Relaxed structures: R-3m Cs2O(0001) on Pnma Bi2S3(100)

6 cells of Cs2O(0001) on 2 of Bi2S3(100), with [1-210] along [010]; the film is strained by +2.9% and −4.0% in the plane and +1.1% along its normal. The learned potential PET-MAD placed the film on the substrate, for up to three pairs of terminations. DFT then relaxed up to 6 Å on each side of the interface, with the rest of the substrate held and the rest of the film rigid, and the same atoms of each slab alone.

The interface (32 Bi, 36 Cs, 18 O and 48 S atoms), relaxed in r2SCAN+rVV10:
134
Lattice="3.9862 0 0 0 22.2035 0 0 0 53.76" pbc="T T F"
S 0.989 2.112 6.534
S 0.989 13.214 6.534
Bi 2.981 0.486 7.292
Bi 2.981 11.587 7.292
S 2.98 5.05 7.491
S 2.98 16.152 7.491
S 0.99 9.658 8.512
S 0.99 20.76 8.512
Bi 0.987 3.841 8.706
Bi 0.987 14.943 8.706
Bi 2.984 7.551 9.28
Bi 2.984 18.653 9.28
S 2.982 1.465 9.636
S 2.982 12.567 9.636
S 0.989 6.193 10.461
S 0.989 17.295 10.461
Bi 0.99 10.809 10.866
Bi 0.99 21.911 10.866
S 2.984 9.006 11.511
S 2.984 20.107 11.511
S 0.997 3.408 12.325
S 0.997 14.509 12.325
Bi 2.99 5.189 12.938
Bi 2.99 16.29 12.938
S 2.99 0.631 13.375
S 2.99 11.733 13.375
S 0.997 6.979 14.207
S 0.997 18.081 14.207
Bi 0.997 1.936 14.598
Bi 0.997 13.037 14.598
Bi 2.99 9.166 14.929
Bi 2.99 20.268 14.929
S 2.99 4.123 15.32
S 2.99 15.225 15.32
S 0.997 10.471 16.152
S 0.997 21.572 16.152
Bi 0.997 5.913 16.589
Bi 0.997 17.015 16.589
S 2.99 7.694 17.202
S 2.99 18.796 17.202
S 0.997 2.143 18.015
S 0.997 13.245 18.015
Bi 2.99 0.362 18.628
Bi 2.99 11.464 18.628
S 2.99 4.92 19.065
S 2.99 16.021 19.065
S 0.997 9.674 19.896
S 0.997 20.775 19.896
Bi 0.997 3.615 20.288
Bi 0.997 14.717 20.288
Bi 2.99 7.487 20.619
Bi 2.99 18.588 20.619
S 2.99 1.428 21.01
S 2.99 12.53 21.01
S 0.997 6.182 21.842
S 0.997 17.284 21.842
Bi 0.997 10.739 22.279
Bi 0.997 21.841 22.279
S 2.99 8.958 22.892
S 2.99 20.06 22.892
S 1.041 3.462 23.749
S 1.029 14.586 23.67
Bi 3.042 5.291 24.32
Bi 3.03 16.41 24.255
S 3.021 11.769 24.74
S 3.03 0.642 24.856
S 1.04 7.09 25.543
S 1.026 18.183 25.52
Bi 1.026 13.125 25.9
Bi 1.035 2.027 25.99
Bi 3.029 9.416 26.457
Bi 3.026 20.487 26.587
S 3.036 4.172 26.747
S 3.02 15.223 26.654
S 1.036 10.65 27.708
Bi 1.02 17.036 27.805
Bi 1.047 6.044 27.883
S 1.033 21.697 27.859
S 3.04 7.721 28.635
S 3.016 18.65 28.661
Cs 1.186 9.414 31.333
Cs 3.228 13.211 31.289
Cs 1.246 2.089 31.402
Cs 3.288 20.643 31.501
Cs 3.217 5.721 31.57
Cs 1.249 16.99 31.598
O 1.235 11.989 32.863
O 3.241 0.935 33.022
O 1.244 4.551 33.126
O 3.199 8.204 33.06
O 3.226 15.679 33.094
O 1.274 19.383 33.193
Cs 3.222 10.738 34.357
Cs 1.235 14.357 34.47
Cs 1.255 21.876 34.518
Cs 3.241 3.291 34.568
Cs 1.216 7.044 34.556
Cs 3.257 18.125 34.62
Cs 3.236 0.944 37.916
Cs 1.243 4.644 37.916
Cs 3.236 8.345 37.916
Cs 1.243 12.045 37.916
Cs 3.236 15.746 37.916
Cs 1.243 19.446 37.916
O 3.242 3.408 39.443
O 1.249 7.108 39.443
O 3.242 10.809 39.443
O 1.249 14.51 39.443
O 3.242 18.21 39.443
O 1.249 21.911 39.443
Cs 1.245 2.169 40.973
Cs 3.238 5.87 40.973
Cs 1.245 9.57 40.973
Cs 3.238 13.271 40.973
Cs 1.245 16.972 40.973
Cs 3.238 20.672 40.973
Cs 3.25 3.43 44.401
Cs 1.257 7.13 44.401
Cs 3.25 10.831 44.401
Cs 1.257 14.531 44.401
Cs 3.25 18.232 44.401
Cs 1.257 21.933 44.401
O 1.252 2.181 45.888
O 3.245 5.882 45.888
O 1.252 9.582 45.888
O 3.245 13.283 45.888
O 1.252 16.983 45.888
O 3.245 20.684 45.888
Cs 3.242 0.947 47.444
Cs 1.249 4.647 47.444
Cs 3.242 8.348 47.444
Cs 1.249 12.049 47.444
Cs 3.242 15.749 47.444
Cs 1.249 19.45 47.444

The strained slab of R-3m Cs2O(0001) alone (36 Cs and 18 O atoms), relaxed in r2SCAN+rVV10:
54
Lattice="3.9862 0 0 0 22.2035 0 0 0 30.24" pbc="T T F"
Cs 1.252 9.478 7.146
Cs 3.244 13.188 7.14
Cs 1.253 2.082 7.158
Cs 3.245 5.782 7.162
Cs 1.254 16.882 7.161
Cs 3.245 20.576 7.162
O 3.246 0.849 8.676
O 1.252 4.555 8.686
O 3.245 8.256 8.677
O 1.252 11.952 8.655
O 3.246 15.65 8.681
O 1.253 19.35 8.687
Cs 3.246 3.31 10.197
Cs 1.252 7.02 10.196
Cs 3.247 10.719 10.18
Cs 1.253 14.402 10.189
Cs 3.249 18.11 10.202
Cs 1.253 21.815 10.195
Cs 3.245 0.939 13.548
Cs 1.252 4.639 13.548
Cs 3.245 8.34 13.548
Cs 1.252 12.04 13.548
Cs 3.245 15.741 13.548
Cs 1.252 19.442 13.548
O 3.251 3.403 15.076
O 1.257 7.104 15.076
O 3.251 10.804 15.076
O 1.257 14.505 15.076
O 3.251 18.205 15.076
O 1.257 21.906 15.076
Cs 1.253 2.164 16.606
Cs 3.246 5.865 16.606
Cs 1.253 9.566 16.606
Cs 3.246 13.266 16.606
Cs 1.253 16.967 16.606
Cs 3.246 20.667 16.606
Cs 3.258 3.425 20.034
Cs 1.265 7.125 20.034
Cs 3.258 10.826 20.034
Cs 1.265 14.527 20.034
Cs 3.258 18.227 20.034
Cs 1.265 21.928 20.034
O 1.26 2.176 21.52
O 3.253 5.877 21.52
O 1.26 9.578 21.52
O 3.253 13.278 21.52
O 1.26 16.979 21.52
O 3.253 20.679 21.52
Cs 3.251 0.942 23.076
Cs 1.258 4.643 23.076
Cs 3.251 8.343 23.076
Cs 1.258 12.044 23.076
Cs 3.251 15.744 23.076
Cs 1.258 19.445 23.076
